Relaxed surfaces of Mn7Nb4Zr2 (R-3m)

Miller indices refer to the conventional cell with roughly a = 4.8 Å, c = 27.0 Å. A slab's termination, or an adsorbate's site, needn't be the most stable one. Unless it was free, the lattice is the bulk crystal's, which may come from another functional.

A (0001) slab (14 Mn, 8 Nb and 4 Zr atoms), relaxed in PBEsol with the first 12 atoms held:
26
Lattice="4.8505 0 0 -2.4253 4.2007 0 0 0 31.7294" pbc="T T F"
Mn 0 2.8 12.014
Zr 0 0 12.455
Mn 2.425 0.007 14.06
Mn 1.219 2.097 14.06
Mn 3.632 2.097 14.06
Nb 0 0 15.215
Nb 2.425 1.4 16.514
Nb 0 2.8 16.528
Nb 0 0 17.827
Mn -1.207 2.104 18.982
Mn 1.207 2.104 18.982
Mn 0 4.194 18.982
Nb 0 0 7.735
Nb 0 2.8 7.772
Nb 2.425 1.4 8.595
Mn 0 1.383 10.016
Mn -1.228 3.509 10.016
Mn 1.228 3.509 10.016
Zr 2.425 1.4 11.525
Zr 0 0 20.599
Mn 2.425 1.4 20.97
Zr 0 2.8 21.507
Mn 1.219 0.704 23.095
Mn 3.631 0.704 23.095
Mn 2.425 2.793 23.095
Nb 0 2.8 24.253

A (0001) slab (28 Mn, 16 Nb and 8 Zr atoms), relaxed in PBEsol:
52
Lattice="4.8505 0 0 0 8.4014 0 0 0 33.0279" pbc="T T F"
Zr 2.425 1.527 8.036
Mn 0 8.395 7.987
Zr 0 5.514 8.096
Mn 0 1.513 9.481
Mn 1.229 3.532 9.532
Mn 3.621 3.532 9.532
Mn 2.425 5.518 9.543
Mn 1.293 7.643 9.499
Mn 3.558 7.643 9.499
Nb 2.425 1.393 10.713
Nb 0 5.618 10.752
Nb 0 0.001 11.965
Nb 0 2.802 11.989
Nb 2.425 4.209 11.991
Nb 2.425 7.016 12.005
Nb 2.425 1.404 13.294
Nb 0 5.606 13.32
Mn 0 1.391 14.463
Mn 1.221 3.503 14.467
Mn 3.629 3.503 14.467
Mn 2.425 5.603 14.475
Mn 1.204 7.713 14.469
Mn 3.646 7.713 14.469
Zr 2.425 1.402 16.062
Zr 0 5.6 16.063
Mn 0 2.798 16.506
Mn 2.425 7.004 16.522
Zr 2.425 4.202 16.965
Zr 0 8.4 16.966
Mn 2.425 0.01 18.565
Mn 1.221 2.089 18.558
Mn 3.629 2.089 18.558
Mn 0 4.199 18.553
Mn 1.204 6.298 18.561
Mn 3.647 6.298 18.561
Nb 2.425 4.195 19.708
Nb 0 8.398 19.734
Nb 0 2.786 21.023
Nb 0 5.593 21.037
Nb 2.425 6.999 21.039
Nb 2.425 1.399 21.062
Nb 0 0.008 22.315
Nb 2.425 4.183 22.276
Mn 1.132 2.158 23.529
Mn 3.718 2.158 23.529
Mn 0 4.283 23.485
Mn 1.196 6.27 23.496
Mn 3.655 6.27 23.496
Mn 2.425 8.289 23.547
Zr 2.425 4.288 24.932
Mn 2.425 1.407 25.041
Zr 0 8.275 24.991

A (01-12) slab (21 Mn, 12 Nb and 6 Zr atoms), relaxed in PBEsol:
39
Lattice="4.8505 0 0 0 9.439 0 0 0 25.7016" pbc="T T F"
Zr 2.425 7.741 7.487
Nb 0 2.638 7.658
Mn 1.066 5.144 7.705
Mn 3.784 5.144 7.705
Mn 0 9.213 8.224
Nb 2.425 0.918 8.394
Mn 0 7.048 8.736
Nb 2.425 3.4 9.207
Mn 0 4.537 9.703
Zr 2.425 6.139 9.997
Mn 1.263 8.698 10.109
Mn 3.588 8.698 10.109
Nb 0 1.803 10.187
Nb 2.425 1.407 11.51
Mn 1.233 3.966 11.591
Mn 3.618 3.966 11.591
Zr 0 6.563 11.635
Mn 2.425 8.072 12.102
Nb 0 9.178 12.461
Mn 2.425 5.7 12.851
Nb 0 2.222 13.241
Mn 2.425 3.328 13.6
Zr 0 4.837 14.067
Mn 1.233 7.434 14.111
Mn 3.618 7.434 14.111
Nb 2.425 0.554 14.191
Nb 0 0.158 15.515
Mn 1.263 2.702 15.593
Mn 3.588 2.702 15.593
Zr 2.425 5.261 15.704
Mn 0 6.863 15.999
Nb 2.425 8 16.494
Mn 0 4.352 16.965
Nb 2.425 1.043 17.307
Mn 0 2.188 17.478
Mn 1.066 6.256 17.996
Mn 3.784 6.256 17.996
Nb 0 8.762 18.044
Zr 2.425 3.659 18.214

A (10-11) slab (21 Mn, 12 Nb and 6 Zr atoms), relaxed in PBEsol:
39
Lattice="4.8505 0 0 -2.4253 9.1221 0 0 0 27.0519" pbc="T T F"
Zr 2.425 0.054 7.837
Nb 2.425 3.141 7.839
Mn 0 1.688 7.985
Nb 0 4.47 8.702
Mn -1.283 6.901 9.023
Mn 1.283 6.901 9.023
Mn 2.425 9.047 9.234
Mn 1.253 2.092 9.757
Mn 3.598 2.092 9.757
Nb 2.425 4.689 10.099
Zr 0 8.894 10.767
Mn 2.425 7.324 11.137
Nb 0 6.179 11.235
Nb 0 3.584 11.626
Mn 2.425 2.447 11.87
Zr 0 0.867 12.048
Nb 2.425 5.099 12.855
Mn -1.221 7.644 13.135
Mn 1.221 7.644 13.135
Mn 2.425 0.645 13.526
Mn 1.204 2.768 13.917
Mn 3.646 2.768 13.917
Nb 0 5.312 14.197
Zr 0 0.423 15.004
Mn 0 7.965 15.182
Nb 2.425 6.828 15.426
Nb 2.425 4.233 15.817
Mn 0 3.087 15.914
Zr 2.425 1.517 16.285
Nb 0 5.723 16.953
Mn -1.172 8.32 17.295
Mn 1.172 8.32 17.295
Mn 0 1.365 17.818
Mn 1.142 3.511 18.029
Mn 3.709 3.511 18.029
Nb 2.425 5.942 18.35
Mn 2.425 8.723 19.067
Zr 2.425 1.236 19.215
Nb 0 7.27 19.213

A (0 1 -1 11) slab (35 Mn, 20 Nb and 10 Zr atoms), relaxed in PBEsol:
65
Lattice="4.8505 0 0 2.4253 17.8462 0 0 0 25.6208" pbc="T T F"
Mn 2.425 12.362 7.9
Zr 2.425 8.459 8.162
Nb 4.851 13.206 8.43
Nb 4.851 16.215 8.358
Nb 2.425 17.834 8.536
Mn 3.708 10.84 8.723
Mn 5.994 10.84 8.723
Mn 1.153 2.47 8.753
Mn 3.698 2.47 8.753
Zr 2.425 5.333 8.795
Mn 4.851 6.985 8.809
Nb 2.425 15.033 9.011
Mn 2.425 0.744 9.51
Mn 4.851 8.96 9.563
Zr 4.851 4.525 10.291
Nb 2.425 12.652 10.38
Mn 2.425 3.113 10.596
Mn 1.256 7.132 10.655
Mn 3.594 7.132 10.655
Nb 2.425 9.542 10.687
Mn 3.64 16.834 10.718
Mn 6.061 16.834 10.718
Nb 4.851 14.427 10.781
Zr 4.851 1.577 10.964
Nb 4.851 11.392 11.102
Mn 2.425 5.297 11.679
Mn 2.425 15.042 11.826
Zr 2.425 0.877 12.457
Nb 4.851 8.954 12.48
Mn 1.201 3.48 12.725
Mn 3.65 3.48 12.725
Nb 4.851 5.867 12.687
Mn 2.425 17.284 12.81
Nb 2.425 10.855 12.934
Mn 3.626 13.242 12.896
Mn 6.075 13.242 12.896
Nb 2.425 7.767 13.141
Zr 4.851 15.845 13.164
Mn 4.851 1.68 13.795
Mn 4.851 11.424 13.941
Nb 2.425 5.33 14.519
Zr 2.425 15.145 14.657
Nb 2.425 2.295 14.84
Nb 4.851 7.18 14.934
Mn 3.64 17.734 14.903
Mn 6.061 17.734 14.903
Mn 3.682 9.59 14.966
Mn 6.019 9.59 14.966
Mn 4.851 13.609 15.024
Nb 4.851 4.07 15.241
Zr 2.425 12.197 15.33
Mn 2.425 7.762 16.058
Mn 4.851 15.978 16.111
Nb 4.851 1.689 16.609
Mn 2.425 9.737 16.812
Zr 4.851 11.389 16.826
Mn 1.282 5.882 16.898
Mn 3.568 5.882 16.898
Mn 3.578 14.252 16.868
Mn 6.123 14.252 16.868
Nb 2.425 16.734 17.085
Nb 2.425 3.516 17.191
Nb 2.425 0.507 17.263
Zr 4.851 8.263 17.458
Mn 4.851 4.36 17.721

A (1 0 -1 10) slab (35 Mn, 20 Nb and 10 Zr atoms), relaxed in PBEsol with the first 20 atoms held:
65
Lattice="4.8505 0 0 0 16.6528 0 0 0 26.1611" pbc="T T F"
Mn 1.207 1.833 11.113
Mn 3.644 1.833 11.113
Nb 0 14.209 11.296
Mn 2.425 10.52 11.84
Mn 0 7.064 12.048
Mn 2.425 3.608 12.255
Nb 0 16.572 12.8
Mn 1.207 12.295 12.982
Mn 3.644 12.295 12.982
Nb 2.425 14.684 13.145
Nb 0 2.977 13.224
Zr 2.425 8.003 13.177
Zr 0 9.658 13.192
Mn 1.219 5.365 13.387
Mn 3.632 5.365 13.387
Nb 2.425 1.089 13.569
Mn 0 14.052 14.114
Mn 2.425 10.596 14.321
Mn 0 7.14 14.529
Nb 2.425 3.451 15.073
Mn 0 16.241 7.841
Mn 2.425 13.405 7.959
Nb 0 9.393 8.416
Nb 2.425 7.805 8.502
Zr 2.425 0.732 8.598
Zr 0 2.62 8.616
Mn 1.32 5.304 8.624
Mn 3.531 5.304 8.624
Nb 0 12.538 8.593
Mn 1.203 14.848 8.911
Mn 3.647 14.848 8.911
Nb 2.425 10.643 9.079
Mn 0 6.905 9.454
Mn 2.425 3.436 9.755
Mn 0 0.13 10.022
Nb 2.425 12.975 10.509
Mn 1.211 8.731 10.702
Mn 3.639 8.731 10.702
Zr 0 4.446 10.901
Zr 2.425 6.157 10.922
Nb 0 11.159 10.86
Nb 2.425 16.083 10.978
Mn 1.218 15.806 15.344
Mn 3.633 15.806 15.344
Nb 0 1.561 15.39
Nb 2.425 6.482 15.527
Zr 0 11.503 15.45
Zr 2.425 13.205 15.462
Mn 1.218 8.925 15.661
Mn 3.632 8.925 15.661
Nb 0 4.667 15.864
Mn 2.425 0.836 16.441
Mn 0 14.217 16.647
Mn 2.425 10.75 16.918
Nb 0 7.033 17.279
Mn 1.294 2.731 17.382
Mn 3.556 2.731 17.382
Zr 0 0.276 17.769
Nb 2.425 5.13 17.813
Mn 1.109 12.362 17.754
Mn 3.742 12.362 17.754
Zr 2.425 14.958 17.807
Nb 0 9.867 17.866
Nb 2.425 8.28 17.954
Mn 0 4.176 18.278

A (10-17) slab (28 Mn, 16 Nb and 8 Zr atoms), relaxed in PBEsol:
52
Lattice="4.8505 0 0 -2.4253 13.3163 0 0 0 26.076" pbc="T T F"
Zr 0 6.451 7.576
Mn -1.298 9.01 7.986
Mn 1.298 9.01 7.986
Nb 2.425 11.487 8.261
Nb 0 13.088 8.413
Mn 0 3.886 8.688
Mn 2.425 7.131 8.876
Nb 2.425 2.905 9.046
Mn 0 10.484 9.091
Nb 0 0.884 9.265
Mn 1.28 5.238 9.753
Mn 3.571 5.238 9.753
Zr 0 7.827 10.138
Zr 2.425 9.521 10.423
Mn -1.211 12.073 10.583
Mn 1.211 12.073 10.583
Nb 0 3.033 11.029
Nb 2.425 1.166 11.072
Mn 2.425 6.819 11.379
Mn 0 10.231 11.7
Mn 0 0.311 11.958
Nb 2.425 4.089 12.024
Nb 0 5.963 12.097
Mn -1.207 8.307 12.723
Mn 1.207 8.307 12.723
Zr 2.425 10.929 12.948
Zr 0 12.612 13.128
Mn 1.207 1.917 13.353
Mn 3.644 1.917 13.353
Nb 0 4.261 13.979
Nb 2.425 6.135 14.052
Mn 0 9.913 14.118
Mn 2.425 13.309 14.376
Mn 2.425 3.406 14.697
Nb 0 7.191 15.047
Nb 2.425 9.059 15.004
Mn -1.214 11.467 15.493
Mn 1.214 11.467 15.493
Zr 2.425 0.703 15.653
Zr 0 2.397 15.938
Mn 1.28 4.986 16.323
Mn 3.571 4.986 16.323
Nb 0 9.34 16.811
Nb 2.425 7.32 17.03
Mn 2.425 13.057 16.985
Mn 2.425 3.093 17.2
Mn 0 6.339 17.388
Nb 2.425 10.452 17.663
Nb 0 12.054 17.815
Mn 1.298 1.214 18.09
Mn 3.552 1.214 18.09
Zr 0 3.773 18.5

A (01-15) slab (28 Mn, 16 Nb and 8 Zr atoms), relaxed in PBEsol:
52
Lattice="4.8505 0 0 2.4253 11.4135 0 0 0 28.5734" pbc="T T F"
Mn 3.559 7.538 7.847
Mn 6.142 7.538 7.847
Zr 2.425 10.101 8.332
Nb 2.425 5.199 8.55
Nb 4.851 3.632 8.894
Mn 4.851 6.324 9.156
Mn 4.851 8.997 9.257
Mn 4.851 11.118 9.556
Nb 2.425 2.684 9.871
Nb 4.851 0.841 10.04
Zr 2.425 7.664 10.169
Mn 1.211 5.071 10.861
Mn 3.639 5.071 10.861
Mn 3.555 10.054 11.123
Mn 6.146 10.054 11.123
Nb 4.851 2.801 11.74
Zr 4.851 7.51 11.823
Nb 2.425 0.996 12.052
Mn 2.425 3.76 12.502
Mn 2.425 6.232 12.615
Mn 2.425 8.696 12.836
Nb 4.851 0.124 13.167
Zr 4.851 5.036 13.455
Nb 4.851 9.667 13.485
Mn 1.221 2.508 14.128
Mn 3.63 2.508 14.128
Mn 3.646 7.435 14.446
Mn 6.055 7.435 14.446
Nb 2.425 0.276 15.088
Zr 2.425 4.907 15.119
Nb 2.425 9.819 15.406
Mn 4.851 1.248 15.737
Mn 4.851 3.711 15.958
Mn 4.851 6.183 16.072
Nb 4.851 8.947 16.522
Zr 2.425 2.433 16.75
Nb 2.425 7.142 16.834
Mn 3.555 11.303 17.45
Mn 6.146 11.303 17.45
Mn 1.214 4.872 17.713
Mn 3.637 4.872 17.713
Zr 4.851 2.279 18.405
Nb 2.425 9.103 18.533
Nb 4.851 7.26 18.703
Mn 4.851 10.238 19.017
Mn 2.425 0.947 19.316
Mn 2.425 3.619 19.418
Nb 2.425 6.311 19.679
Nb 4.851 4.744 20.023
Zr 2.425 11.256 20.242
Mn 1.134 2.405 20.726
Mn 3.716 2.405 20.726

A (11-26) slab (35 Mn, 20 Nb and 10 Zr atoms), relaxed in PBEsol:
65
Lattice="8.4014 0 0 2.8005 10.2362 0 0 0 25.4813" pbc="T T F"
Nb 5.408 2.234 7.968
Mn 5.599 7.106 7.958
Zr 9.616 8.565 8.1
Mn 3.41 1.309 8.467
Nb 2.876 4.077 8.506
Zr 4.181 9.486 8.516
Mn 7.784 1.283 8.634
Nb 8.495 4.232 8.568
Mn 6.959 9.284 8.64
Mn 3.444 6.71 8.654
Mn 7.694 6.798 8.723
Nb 5.593 4.958 9.05
Mn 5.571 0.53 9.515
Mn 9.807 6.201 9.549
Nb 1.405 1.774 9.89
Mn 7.689 0.047 10.389
Zr 5.531 7.549 10.429
Nb 7.025 2.813 10.546
Mn 2.75 7.98 10.547
Mn 3.362 0.05 10.637
Nb 4.182 2.802 10.619
Mn 3.519 5.546 10.737
Mn 7.646 5.589 10.755
Zr 8.383 8.35 10.848
Nb 1.399 4.004 11.209
Mn 4.175 9.778 11.511
Mn 5.558 4.978 11.721
Nb 5.606 0.524 12.159
Zr 9.813 6.405 12.507
Mn 10.505 9.159 12.62
Nb 8.419 1.631 12.704
Mn 7.001 6.788 12.741
Mn 6.296 9.192 12.664
Nb 2.783 1.71 12.778
Mn 7.706 4.385 12.817
Mn 3.497 4.418 12.861
Zr 4.189 7.172 12.975
Nb 5.596 2.816 13.322
Mn 8.444 8.599 13.761
Mn 1.426 3.799 13.97
Nb 4.202 9.573 14.273
Zr 5.619 5.227 14.633
Mn 6.356 7.988 14.726
Mn 10.484 8.031 14.745
Mn 7.84 3.29 14.844
Nb 4.177 0.528 14.935
Nb 7.02 0.539 14.862
Mn 2.851 5.597 14.934
Mn 3.513 3.293 15.093
Zr 8.472 6.028 15.053
Nb 1.395 1.566 15.591
Mn 4.196 7.376 15.933
Mn 5.631 2.811 15.966
Nb 8.409 8.619 16.431
Mn 3.418 2.057 16.847
Mn 7.043 4.293 16.841
Mn 6.309 6.779 16.758
Mn 2.157 6.867 16.828
Nb 5.507 9.345 16.913
Mn 7.791 2.032 17.014
Zr 1.419 4.091 16.965
Nb 2.725 9.5 16.976
Zr 4.386 5.011 17.381
Nb 5.793 1.106 17.513
Mn 8.403 6.471 17.524

A (11-20) slab (35 Mn, 20 Nb and 10 Zr atoms), relaxed in PBEsol with the first 26 atoms held:
65
Lattice="8.4014 0 0 2.8005 9.014 0 0 0 25.9196" pbc="T T F"
Mn 0 0 11.144
Zr 5.601 0.441 11.144
Mn 1.407 2.046 11.144
Nb 5.601 3.201 11.144
Nb 2.8 4.5 11.144
Nb 8.401 4.514 11.144
Nb 5.601 5.813 11.144
Mn 9.795 6.968 11.144
Zr 5.601 8.573 11.144
Mn 3.497 2.046 12.351
Mn 7.698 2.046 12.362
Mn 3.504 6.968 12.362
Mn 7.705 6.968 12.351
Mn 4.201 0 13.569
Zr 1.4 0.441 13.569
Mn 5.608 2.046 13.569
Nb 1.4 3.201 13.569
Nb 4.201 4.514 13.569
Nb 7.001 4.5 13.569
Nb 9.802 5.813 13.569
Mn 5.594 6.968 13.569
Zr 9.802 8.573 13.569
Mn 3.497 2.046 14.788
Mn 7.698 2.046 14.776
Mn 3.504 6.968 14.776
Mn 7.705 6.968 14.788
Mn 3.776 1.909 7.789
Mn 7.425 7.105 7.789
Mn 7.582 2.206 7.854
Mn 3.62 6.808 7.854
Zr 1.484 0.395 8.589
Zr 9.718 8.619 8.589
Mn 4.201 0 8.715
Mn 5.629 2.126 8.722
Nb 1.443 3.237 8.742
Nb 4.189 4.481 8.726
Nb 7.013 4.533 8.726
Nb 9.759 5.777 8.742
Mn 5.573 6.888 8.722
Mn 7.769 2.017 9.946
Mn 3.432 6.997 9.946
Mn 3.455 2.045 9.985
Mn 7.747 6.969 9.985
Zr 5.621 0.401 15.989
Mn 1.388 2.07 16.022
Nb 5.61 3.192 15.953
Nb 2.839 4.498 15.992
Nb 8.363 4.516 15.992
Nb 5.592 5.822 15.953
Mn 9.814 6.944 16.022
Zr 5.581 8.613 15.989
Mn 0 0 16.125
Mn 3.519 2.046 17.313
Mn 7.674 2.033 17.325
Mn 3.528 6.981 17.325
Mn 7.683 6.968 17.313
Mn 4.201 0 18.172
Mn 5.598 2.136 18.188
Mn 5.604 6.878 18.188
Nb 1.376 3.215 18.29
Nb 4.23 4.49 18.331
Nb 6.972 4.524 18.331
Nb 9.826 5.799 18.29
Zr 1.473 0.391 18.521
Zr 9.729 8.623 18.521

A (10-14) slab (42 Mn, 24 Nb and 12 Zr atoms), relaxed in PBEsol:
78
Lattice="4.8505 0 0 0 21.2247 0 0 0 25.704" pbc="T T F"
Mn 0 20.5 7.694
Mn 1.362 18.861 8.08
Mn 3.488 18.861 8.08
Mn 1.26 8.405 8.24
Mn 3.59 8.405 8.24
Nb 0 15.248 8.337
Nb 0 4.558 8.358
Zr 2.425 0.206 8.659
Nb 2.425 6.026 8.811
Zr 2.425 10.989 8.827
Nb 2.425 16.551 8.772
Mn 2.425 3.2 9.021
Mn 2.425 14.026 9.005
Zr 0 1.783 9.47
Zr 0 12.55 9.605
Mn 0 9.673 9.664
Mn 0 20.207 9.763
Nb 0 6.824 9.953
Nb 0 17.378 9.995
Nb 2.425 8.65 10.417
Nb 2.425 19.241 10.411
Mn 1.169 4.329 10.574
Mn 3.681 4.329 10.574
Mn 1.179 14.909 10.679
Mn 3.672 14.909 10.679
Mn 2.425 2.171 10.92
Mn 2.425 12.779 11.073
Mn 1.198 0.107 11.47
Mn 3.652 0.107 11.47
Mn 1.183 10.744 11.468
Mn 3.667 10.744 11.468
Nb 2.425 6.395 11.797
Nb 2.425 16.995 11.803
Nb 0 8.293 12.276
Nb 0 18.871 12.288
Zr 0 2.571 12.378
Mn 0 5.46 12.415
Zr 0 13.19 12.533
Mn 0 16.047 12.485
Mn 2.425 1.216 13.219
Zr 2.425 4.073 13.171
Mn 2.425 11.803 13.289
Zr 2.425 14.692 13.326
Nb 2.425 8.97 13.428
Nb 2.425 19.617 13.416
Nb 0 0.268 13.901
Nb 0 10.869 13.906
Mn 1.242 6.519 14.236
Mn 3.609 6.519 14.236
Mn 1.227 17.157 14.234
Mn 3.624 17.157 14.234
Mn 0 4.484 14.631
Mn 0 15.092 14.784
Mn 1.247 2.354 15.025
Mn 3.604 2.354 15.025
Mn 1.256 12.934 15.13
Mn 3.595 12.934 15.13
Nb 0 8.614 15.287
Nb 0 19.247 15.293
Nb 2.425 21.11 15.709
Nb 2.425 10.439 15.751
Mn 2.425 18.281 15.941
Mn 2.425 7.59 16.04
Zr 2.425 4.713 16.099
Zr 2.425 15.48 16.234
Mn 0 3.237 16.699
Mn 0 14.064 16.683
Nb 0 0.712 16.932
Zr 0 6.275 16.877
Nb 0 11.237 16.893
Zr 0 17.057 17.045
Nb 2.425 12.706 17.346
Nb 2.425 2.016 17.367
Mn 1.165 8.858 17.464
Mn 3.685 8.858 17.464
Mn 1.063 19.627 17.624
Mn 3.787 19.627 17.624
Mn 2.425 17.988 18.01

A (01-18) slab (56 Mn, 32 Nb and 16 Zr atoms), relaxed in PBEsol:
104
Lattice="9.7011 0 0 0 14.3782 0 0 0 25.5339" pbc="T T F"
Mn 0 0.386 7.961
Zr 2.514 13.286 8.081
Zr 7.187 13.286 8.081
Mn 3.826 10.31 8.266
Mn 5.875 10.31 8.266
Mn 0 2.638 8.397
Nb 4.851 7.767 8.429
Mn 1.415 10.337 8.424
Mn 8.286 10.337 8.424
Nb 2.452 6.159 8.496
Nb 7.249 6.159 8.496
Nb 0 7.802 8.496
Mn 4.851 2.103 8.581
Nb 2.328 2.998 8.92
Nb 7.373 2.998 8.92
Nb 4.851 5.022 9.326
Nb 0 5.063 9.278
Mn 2.433 8.624 9.338
Mn 7.268 8.624 9.338
Zr 0 12.571 9.537
Mn 3.58 0.724 9.605
Mn 6.121 0.724 9.605
Mn 1.289 0.815 9.607
Mn 8.412 0.815 9.607
Zr 4.851 12.494 9.635
Mn 2.404 11.182 10.104
Mn 7.297 11.182 10.104
Zr 0 9.74 10.633
Zr 4.851 9.658 10.641
Mn 1.215 7.11 10.75
Mn 3.664 7.065 10.768
Mn 6.037 7.065 10.768
Mn 8.486 7.11 10.75
Nb 4.851 2.842 10.936
Mn 2.422 13.45 10.893
Mn 7.279 13.45 10.893
Nb 0 2.865 10.991
Nb 2.419 4.698 11.101
Nb 7.282 4.698 11.101
Nb 0 14.177 11.767
Nb 4.851 14.184 11.793
Nb 2.423 1.754 11.9
Nb 7.278 1.754 11.9
Mn 4.851 5.425 12.109
Mn 0 5.49 12.058
Zr 2.431 9.206 12.235
Zr 7.27 9.206 12.235
Mn 1.213 11.837 12.162
Mn 3.688 11.808 12.173
Mn 6.013 11.808 12.173
Mn 8.488 11.837 12.162
Mn 0 7.844 12.74
Mn 4.851 7.821 12.794
Zr 2.419 6.459 13.299
Zr 7.282 6.459 13.299
Mn 3.637 3.829 13.371
Mn 6.064 3.829 13.371
Mn 1.162 3.858 13.361
Mn 8.539 3.858 13.361
Mn 0 10.24 13.425
Mn 4.851 10.176 13.476
Nb 2.427 13.911 13.634
Nb 7.274 13.911 13.634
Nb 0 1.482 13.741
Nb 4.851 1.488 13.767
Nb 2.431 10.968 14.432
Nb 7.27 10.968 14.432
Nb 4.851 12.801 14.543
Mn 2.428 2.215 14.641
Mn 7.273 2.215 14.641
Nb 0 12.824 14.598
Mn 1.187 8.601 14.766
Mn 3.636 8.556 14.784
Mn 6.066 8.556 14.784
Mn 8.514 8.601 14.766
Zr 4.851 5.926 14.901
Zr 0 6.008 14.893
Mn 2.446 4.483 15.43
Mn 7.255 4.483 15.43
Mn 3.561 0.473 15.927
Mn 6.14 0.473 15.927
Mn 1.271 0.564 15.929
Mn 8.43 0.564 15.929
Zr 0 3.171 15.899
Zr 4.851 3.095 15.997
Mn 2.418 7.041 16.196
Mn 7.283 7.041 16.196
Nb 0 10.643 16.208
Nb 4.851 10.602 16.256
Nb 2.523 12.668 16.614
Nb 7.178 12.668 16.614
Nb 4.851 7.864 17.038
Nb 2.398 9.506 17.038
Nb 7.303 9.506 17.038
Mn 0 13.563 16.953
Mn 3.435 5.329 17.11
Mn 6.266 5.329 17.11
Nb 0 7.899 17.105
Mn 4.851 13.028 17.137
Mn 1.025 5.356 17.268
Mn 8.676 5.356 17.268
Zr 2.337 2.38 17.453
Zr 7.364 2.38 17.453
Mn 4.851 0.901 17.573

A (20-25) slab (42 Mn, 24 Nb and 12 Zr atoms), relaxed in PBEsol:
78
Lattice="4.8505 0 0 -2.4253 19.3396 0 0 0 25.8021" pbc="T T F"
Zr 2.425 7.369 7.497
Nb 0 11.728 7.731
Nb 0 3.09 7.825
Mn 1.093 0.72 8.078
Mn 3.757 0.72 8.078
Mn -1.37 15.524 8.137
Mn 1.37 15.524 8.137
Mn 2.425 10.376 8.163
Mn 0 17.425 8.155
Mn 0 6.001 8.289
Nb 2.425 4.889 8.427
Zr 0 8.784 8.409
Nb 2.425 13.061 8.368
Zr 2.425 17.883 9.263
Nb 2.425 2.54 9.454
Nb 0 13.673 9.662
Mn 2.425 8.837 9.903
Mn -1.172 11.044 9.886
Mn 1.172 11.044 9.886
Mn 0 1.38 10.042
Mn 1.222 6.738 10.025
Mn 3.628 6.738 10.025
Mn 0 16.472 10.075
Nb 0 4.178 10.292
Zr 0 19.254 10.441
Nb 2.425 15.347 10.496
Zr 0 8.997 11.379
Nb 2.425 12.882 11.405
Nb 2.425 4.725 11.572
Mn 0 0.011 11.918
Mn 1.252 2.193 11.888
Mn 3.598 2.193 11.888
Mn 0 11.837 11.876
Mn 2.425 7.513 12
Mn -1.208 17.193 11.991
Mn 1.208 17.193 11.991
Nb 0 14.638 12.268
Nb 0 6.422 12.396
Zr 2.425 10.328 12.4
Zr 2.425 0.102 13.402
Nb 0 4.008 13.407
Nb 2.425 15.132 13.534
Mn 2.425 2.917 13.802
Mn -1.217 12.577 13.812
Mn 1.217 12.577 13.812
Mn 1.252 8.237 13.914
Mn 3.598 8.237 13.914
Mn 0 10.419 13.884
Mn 2.425 17.933 13.926
Nb 2.425 5.705 14.23
Zr 0 1.433 14.423
Nb 0 16.888 14.397
Nb 0 14.423 15.306
Zr 2.425 10.515 15.361
Nb 0 6.252 15.51
Mn 2.425 13.298 15.727
Mn 1.222 3.692 15.777
Mn 3.628 3.692 15.777
Mn 0 9.05 15.76
Mn 2.425 1.593 15.899
Mn -1.254 18.726 15.916
Mn 1.254 18.726 15.916
Nb 2.425 16.097 16.14
Nb 2.425 7.89 16.348
Zr 0 11.887 16.539
Zr 0 1.646 17.393
Nb 2.425 5.541 17.375
Nb 0 16.709 17.434
Mn 0 4.429 17.513
Mn 2.425 0.054 17.639
Mn 2.425 12.345 17.647
Mn -1.093 9.71 17.724
Mn 1.093 9.71 17.724
Mn -1.056 14.246 17.665
Mn 1.056 14.246 17.665
Nb 0 7.34 17.977
Nb 2.425 18.042 18.071
Zr 2.425 3.061 18.305

A (11-23) slab (35 Mn, 20 Nb and 10 Zr atoms), relaxed in PBEsol with the first 23 atoms held:
65
Lattice="8.4014 0 0 -1.4002 9.3345 0 0 0 26.2931" pbc="T T F"
Nb 4.201 2.469 11.129
Nb 7.001 2.455 11.126
Nb 1.4 3.723 11.467
Mn 2.097 9.103 11.665
Mn 6.298 9.106 11.653
Mn 5.594 4.839 11.767
Zr 1.4 6.388 12.184
Mn 7.001 6.814 12.299
Zr 4.201 7.24 12.413
Mn 0.007 8.789 12.83
Mn 3.504 4.525 12.932
Mn 7.705 4.522 12.944
Nb 5.601 0.571 13.13
Nb 0 1.838 13.471
Nb 2.8 1.825 13.468
Nb 5.601 3.092 13.809
Mn 2.097 8.476 13.995
Mn 6.298 8.473 14.007
Mn 1.393 4.209 14.109
Zr 5.601 5.758 14.526
Mn 2.8 6.184 14.641
Zr 0 6.61 14.755
Mn 4.208 8.159 15.172
Zr 1.342 7.47 7.449
Zr 4.184 8.552 7.772
Mn -1.224 8.381 7.892
Mn 1.569 0.693 8.286
Nb 5.593 1.83 8.49
Mn 3.332 5.833 8.546
Mn -0.602 5.795 8.555
Nb 0.038 3.035 8.804
Nb 2.796 3.096 8.8
Nb 5.614 4.246 9.146
Mn 3.497 0.425 9.214
Mn 7.669 0.392 9.272
Mn 1.38 5.436 9.353
Zr 5.595 7.02 9.825
Mn 2.799 7.511 9.917
Zr 0.027 7.877 10.088
Mn 5.58 0.109 10.497
Mn -0.735 5.145 10.622
Mn 3.538 5.147 10.628
Nb 1.407 1.215 10.791
Mn 7.741 3.904 15.197
Mn 3.486 3.923 15.306
Nb 0.017 9.241 15.464
Nb 4.194 1.191 15.771
Nb 7.017 1.199 15.797
Nb 1.388 2.454 16.057
Mn 2.175 7.832 16.348
Mn 6.245 7.826 16.323
Mn 5.594 3.555 16.416
Mn 6.988 5.435 16.979
Zr 1.276 5.213 17.098
Zr 4.244 5.842 17.285
Mn 3.281 3.182 17.514
Mn 7.805 3.221 17.537
Mn -0.02 7.675 17.576
Nb 4.261 8.768 17.696
Nb 0.085 0.573 18.052
Nb 2.841 0.644 18.096
Nb 5.592 2.215 18.261
Mn 6.522 7.084 18.346
Mn 1.999 7.561 18.412
Mn 1.339 2.907 18.586
